Relaxed surfaces of Ti5Pd25Te8 (I4/m)

Miller indices refer to the conventional cell with roughly a = 8.9 Å, c = 18.6 Å. A slab's termination, or an adsorbate's site, needn't be the most stable one. Unless it was free, the lattice is the bulk crystal's, which may come from another functional.

A (001) slab (50 Pd, 16 Te and 10 Ti atoms), relaxed in PBEsol:
76
Lattice="8.7233 0 0 0 8.7233 0 0 0 31.7068" pbc="T T F"
Te 5.304 1.708 7.401
Te 1.708 3.419 7.401
Te 7.016 5.304 7.401
Te 3.419 7.016 7.401
Pd 3.489 2.607 9.13
Pd 6.116 3.489 9.13
Pd 2.607 5.235 9.13
Pd 5.235 6.116 9.13
Pd 4.362 0 9.153
Pd 7.004 0.854 9.188
Pd 0.854 1.719 9.188
Pd 0 4.362 9.153
Pd 7.869 7.004 9.188
Pd 1.719 7.869 9.188
Pd 0 0 11.035
Pd 5.199 1.774 11.035
Pd 1.774 3.524 11.035
Ti 4.362 4.362 11.047
Pd 6.949 5.199 11.035
Pd 3.524 6.949 11.035
Ti 2.575 0.863 11.051
Ti 7.86 2.575 11.051
Ti 0.863 6.148 11.051
Ti 6.148 7.86 11.051
Pd 4.362 0 12.916
Pd 7.004 0.86 12.89
Pd 0.86 1.72 12.89
Pd 3.491 2.61 12.943
Pd 6.113 3.491 12.943
Pd 0 4.362 12.916
Pd 2.61 5.232 12.943
Pd 5.232 6.113 12.943
Pd 7.863 7.004 12.89
Pd 1.72 7.863 12.89
Te 5.316 1.696 14.703
Te 1.696 3.407 14.703
Te 7.028 5.316 14.703
Te 3.407 7.028 14.703
Te 2.666 0.954 17.004
Te 7.769 2.666 17.004
Te 0.954 6.057 17.004
Te 6.057 7.769 17.004
Pd 4.362 0 18.79
Pd 6.972 0.871 18.764
Pd 0.871 1.751 18.764
Pd 3.502 2.642 18.817
Pd 6.081 3.502 18.817
Pd 0 4.362 18.79
Pd 2.642 5.222 18.817
Pd 5.222 6.081 18.817
Pd 7.853 6.972 18.764
Pd 1.751 7.853 18.764
Ti 0 0 20.66
Pd 2.588 0.838 20.672
Ti 5.225 1.787 20.655
Pd 7.886 2.588 20.672
Ti 1.787 3.498 20.655
Pd 4.362 4.362 20.671
Ti 6.937 5.225 20.655
Pd 0.838 6.136 20.672
Ti 3.498 6.937 20.655
Pd 6.136 7.886 20.672
Pd 3.507 2.643 22.519
Pd 6.081 3.507 22.519
Pd 2.643 5.216 22.519
Pd 5.216 6.081 22.519
Pd 4.362 0 22.554
Pd 6.969 0.873 22.577
Pd 0.873 1.754 22.577
Pd 0 4.362 22.554
Pd 7.85 6.969 22.577
Pd 1.754 7.85 22.577
Te 2.654 0.942 24.305
Te 7.781 2.654 24.305
Te 0.942 6.069 24.305
Te 6.069 7.781 24.305
